Relaxed surfaces of NaCuHfSe3 (Pnma)

Miller indices refer to the conventional cell with roughly a = 13.4 Å, b = 3.8 Å, c = 10.4 Å. A slab's termination, or an adsorbate's site, needn't be the most stable one. Unless it was free, the lattice is the bulk crystal's, which may come from another functional.

A (100) slab (4 Cu, 4 Hf, 4 Na and 12 Se atoms), relaxed in r2SCAN:
24
Lattice="3.8282 0 0 0 10.2714 0 0 0 27.968" pbc="T T F"
Na 2.871 5.67 8.005
Se 0.957 7.744 8.719
Se 2.871 0.65 9.177
Se 0.957 3.892 9.176
Hf 2.871 8.506 10.448
Cu 0.957 6.078 10.501
Hf 0.957 1.75 10.691
Cu 2.871 4.212 10.726
Se 2.871 6.387 12.003
Se 0.957 9.59 12.001
Se 2.871 2.509 12.427
Na 0.957 4.645 13.62
Na 2.871 9.781 14.348
Se 0.957 7.644 15.541
Se 0.957 1.251 15.965
Se 2.871 4.455 15.967
Cu 0.957 9.348 17.242
Hf 2.871 6.886 17.277
Cu 2.871 0.943 17.467
Hf 0.957 3.37 17.52
Se 0.957 5.786 18.791
Se 2.871 9.028 18.792
Se 2.871 2.608 19.249
Na 0.957 0.535 19.963

A (101) slab (8 Cu, 8 Hf, 8 Na and 24 Se atoms), relaxed in r2SCAN:
48
Lattice="3.8282 0 0 0 17.0301 0 0 0 31.1438" pbc="T T F"
Se 0.957 13.639 7.333
Cu 2.871 12.612 8.143
Cu 0.957 3.904 8.284
Se 0.957 6.245 8.35
Se 2.871 2.76 8.957
Na 0.957 0.623 9.347
Hf 2.871 5.261 9.867
Hf 0.957 13.65 9.905
Se 2.871 15.559 10.068
Na 0.957 9.67 10.373
Se 2.871 11.829 10.409
Se 2.871 7.679 11.216
Se 0.957 4.685 11.772
Se 0.957 0.721 12.416
Se 0.957 14.023 12.741
Hf 2.871 15.925 12.837
Hf 0.957 7.105 13.058
Na 2.871 3.021 13.354
Se 0.957 9.648 13.731
Na 2.871 12.056 13.976
Se 2.871 6.224 14.686
Cu 0.957 0.301 14.795
Cu 2.871 8.64 14.902
Se 2.871 15.923 15.434
Se 0.957 2.663 15.71
Cu 0.957 9.946 16.242
Cu 2.871 1.254 16.349
Se 0.957 12.361 16.458
Na 0.957 6.529 17.168
Se 2.871 8.937 17.413
Na 0.957 15.564 17.79
Hf 2.871 11.48 18.086
Hf 0.957 2.661 18.307
Se 2.871 4.562 18.403
Se 2.871 0.834 18.728
Se 2.871 13.901 19.372
Se 0.957 10.906 19.928
Se 0.957 6.756 20.735
Na 2.871 8.915 20.771
Se 0.957 3.026 21.076
Hf 2.871 4.935 21.239
Hf 0.957 13.324 21.277
Na 2.871 0.932 21.797
Se 0.957 15.825 22.186
Se 2.871 12.34 22.794
Cu 2.871 14.681 22.859
Cu 0.957 5.973 23.001
Se 2.871 4.946 23.811
